Relaxed surfaces of Gd4Bi2O9 (I4/m)

Miller indices refer to the conventional cell with roughly a = 13.6 Å, c = 5.5 Å. A slab's termination, or an adsorbate's site, needn't be the most stable one. Unless it was free, the lattice is the bulk crystal's, which may come from another functional.

A (411) slab (16 Bi, 32 Gd and 72 O atoms), relaxed in r2SCAN:
120
Lattice="12.8263 0 0 3.5428 14.3298 0 0 0 27.7051" pbc="T T F"
Bi 3.513 10.925 7.611
O 3.824 8.854 7.928
O 5.642 10.907 8.042
Bi 8.699 11.226 8.066
O 10.729 11.056 8.181
O 11.645 2.038 8.346
O 8.33 9.249 8.633
Gd 6.004 8.699 8.689
O 14.56 10.299 8.965
O 6.725 6.499 9.068
Gd 12.466 0.275 9.165
Gd 12.326 10.157 9.274
O 3.552 12.251 9.288
O 1.834 0.027 9.56
Gd 8.801 5.722 9.577
Gd 2.437 8.326 9.617
O 11.127 5.742 9.679
O 13.046 7.962 9.72
Gd 11.471 3.427 9.9
O 9.285 3.606 9.852
O 8.299 11.832 10.107
Gd 5.764 12.056 10.061
O 4.515 7.641 10.292
Bi 12.31 13.959 10.483
Bi 5.44 5.743 10.593
O 6.386 9.735 10.558
O 12.728 11.816 10.705
O 14.468 13.911 10.684
O 12.854 1.711 10.865
O 11.064 9.413 11.043
Gd 8.629 9.524 10.979
Bi 11.595 7.232 11.093
O 9.294 7.25 11.183
Bi 2.086 1.137 11.33
O 7.456 5.069 11.305
Gd 15.123 11.651 11.268
O 2.637 9.241 11.658
O 4.521 11.339 11.795
O 6.418 13.481 11.858
Gd 8.686 3.219 11.962
O 10.835 13.282 11.987
O 9.081 0.994 12.099
O 10.925 3.249 12.246
Gd 5.02 9.111 12.199
Gd 8.56 13.006 12.222
O 5.652 6.632 12.569
Gd 11.538 11.211 12.551
Gd 11.46 0.78 12.754
O 9.245 10.897 12.815
O 7.539 8.786 12.906
Gd 7.909 6.567 12.961
O 13.683 10.701 13.116
O 15.512 12.893 13.141
O 1.038 0.674 13.184
Bi 5.028 2.684 13.301
O 5.32 0.554 13.481
O 7.134 2.61 13.549
Bi 14.44 8.765 13.548
Gd 4.956 12.677 13.628
O 9.147 4.752 13.67
O 3.677 8.238 14.043
Gd 7.868 0.312 14.086
Bi 11.21 4.225 14.165
O 5.69 10.378 14.164
O 7.503 12.435 14.231
Bi 7.795 10.306 14.412
O 11.786 12.315 14.529
O 10.138 0.096 14.573
O 11.967 2.289 14.597
O 5.285 4.204 14.807
Gd 4.914 6.422 14.752
O 3.579 2.093 14.897
Gd 14.19 12.21 14.959
O 7.172 6.358 15.144
Gd 1.286 1.779 15.162
Gd 7.804 3.878 15.514
O 14.724 9.74 15.467
Gd 7.806 14.314 15.491
O 3.742 11.995 15.614
O 5.531 14.037 15.726
Gd 4.137 9.771 15.751
O 8.303 1.65 15.919
O 9.949 13.838 15.855
O 10.187 3.749 16.055
Gd 10.527 1.338 16.446
O 5.368 7.92 16.408
Bi 10.738 11.852 16.383
O 3.53 5.739 16.529
Bi 14.055 5.758 16.62
Gd 4.195 3.466 16.733
O 1.76 3.576 16.67
O 12.796 11.279 16.849
O 12.921 1.173 17.007
O 14.724 13.408 17.03
Bi 7.384 7.247 17.12
O 6.437 3.254 17.155
Bi 4.057 13.36 17.23
O 8.308 5.348 17.421
O 4.525 1.158 17.606
Gd 7.059 0.933 17.652
Gd 14.178 9.562 17.814
O 3.539 9.383 17.861
O 12.603 5.028 17.992
O 14.523 7.247 18.035
Gd 10.386 4.664 18.096
Gd 4.023 7.267 18.136
O 10.99 12.963 18.154
O 9.272 0.739 18.425
Gd 13.323 2.833 18.438
Gd 13.184 12.714 18.549
O 6.099 6.491 18.645
O 11.089 2.691 18.747
Gd 6.819 4.291 19.024
O 4.493 3.741 19.079
O 14.005 10.951 19.367
O 2.094 1.933 19.531
Bi 4.124 1.764 19.646
O 7.182 2.083 19.671
O 9 4.136 19.785
Bi 9.311 2.065 20.101

A (231) slab (16 Bi, 32 Gd and 72 O atoms), relaxed in r2SCAN:
120
Lattice="10.0503 0 0 3.9493 16.6111 0 0 0 26.9741" pbc="T T F"
O 1.27 3.584 7.823
O 10.663 7.501 7.777
O 7.672 4.784 7.874
O 1.719 0.029 7.96
O 3.704 10.097 7.974
O 4.82 2.404 8.061
O 6.786 12.584 8.079
O 4.114 6.167 8.202
O 7.177 8.635 8.161
Gd 9.956 5.607 8.326
Bi 0.673 1.762 8.588
Bi 12.522 11.662 8.592
Bi 6.759 3.1 8.652
Gd 2.819 8.012 8.723
Gd 5.598 14.298 8.719
Gd 3.812 0.51 8.877
Gd 3.354 4.281 8.914
Gd 6.252 6.745 8.93
Gd 9.244 8.893 8.932
Gd 5.864 10.374 8.85
Bi 8.7 12.861 8.91
O 7.696 14.92 9.212
O 11.352 9.919 9.267
O 4.337 12.514 9.318
O 8.239 10.897 9.6
O 1.687 5.72 9.693
O 4.897 8.388 9.68
O 5.671 4.364 9.834
O 8.695 6.769 9.798
O 2.306 1.932 9.862
O 12.125 12.086 10.782
O 5.299 14.653 10.902
O 4.536 0.491 10.97
O 2.537 8.017 11.09
O 5.756 10.645 11.099
O 8.889 13.144 11.06
O 3.239 4.249 11.311
O 6.385 6.702 11.304
O 9.418 9.003 11.28
Gd 11.476 10.012 11.504
Gd 4.449 12.431 11.717
Bi 2.034 6.065 11.766
Bi 8.37 7.258 11.91
Gd 4.888 8.598 11.871
Gd 7.875 11.039 11.935
Bi 4.088 16.156 11.908
Gd 3.174 2.026 11.99
Gd 5.355 4.787 12.014
Gd 7.492 14.835 11.999
Bi 6.416 0.711 12.171
Gd 10.894 13.409 12.179
O 13.036 14.362 12.469
O 2.096 0.095 12.57
O 5.304 2.533 12.587
O 3.402 10.352 12.678
O 6.556 12.845 12.673
O 9.761 15.36 12.714
O 3.933 6.385 12.82
O 7.155 8.843 12.786
O 10.23 11.355 12.928
O 13.819 16.464 14.047
O 2.895 2.362 14.189
O 6.117 4.822 14.155
O 6.648 0.854 14.297
O 4.237 12.458 14.26
O 7.443 14.972 14.302
O 4.746 8.673 14.388
O 7.954 11.11 14.405
O 11.014 13.456 14.505
Bi 3.633 10.496 14.804
Gd 13.156 14.409 14.796
Gd 2.175 0.167 15.04
Gd 4.695 6.419 14.961
Gd 6.876 9.18 14.985
Gd 6.507 12.982 14.977
Gd 5.162 2.608 15.104
Bi 1.68 3.948 15.065
Bi 9.911 11.663 15.067
Bi 8.016 5.141 15.209
Gd 9.55 15.387 15.259
Gd 8.624 1.195 15.471
O 0.632 2.204 15.696
O 3.665 4.504 15.671
O 6.81 6.957 15.664
O 4.294 0.561 15.877
O 7.513 3.19 15.886
O 5.11 14.673 15.915
O 5.515 10.716 16.004
O 8.7 13.164 16.073
O 11.925 15.732 16.194
O 4.378 6.843 17.141
O 7.743 9.274 17.113
O 1.355 4.438 17.177
O 5.153 2.818 17.295
O 8.363 5.487 17.282
O 1.81 0.309 17.375
O 8.747 1.288 17.709
O 9.662 15.303 17.658
O 6.303 12.898 17.762
Gd 0.805 2.314 18.043
Gd 3.798 4.461 18.045
Gd 4.185 0.833 18.125
Gd 6.696 6.925 18.06
Gd 6.237 10.697 18.098
Bi 5.298 14.957 18.065
Gd 7.231 3.194 18.252
Bi 3.291 8.106 18.324
Gd 8.401 13.521 18.257
Bi 9.376 9.445 18.387
Bi 11.527 16.156 18.383
Gd 10.145 5.599 18.649
O 2.872 2.571 18.814
O 5.935 5.04 18.773
O 5.229 8.803 18.914
O 7.212 15.233 18.897
O 6.345 1.109 19.001
O 8.33 11.177 19.015
O 2.377 6.423 19.103
O 9.436 3.705 19.197
O 8.781 7.622 19.152
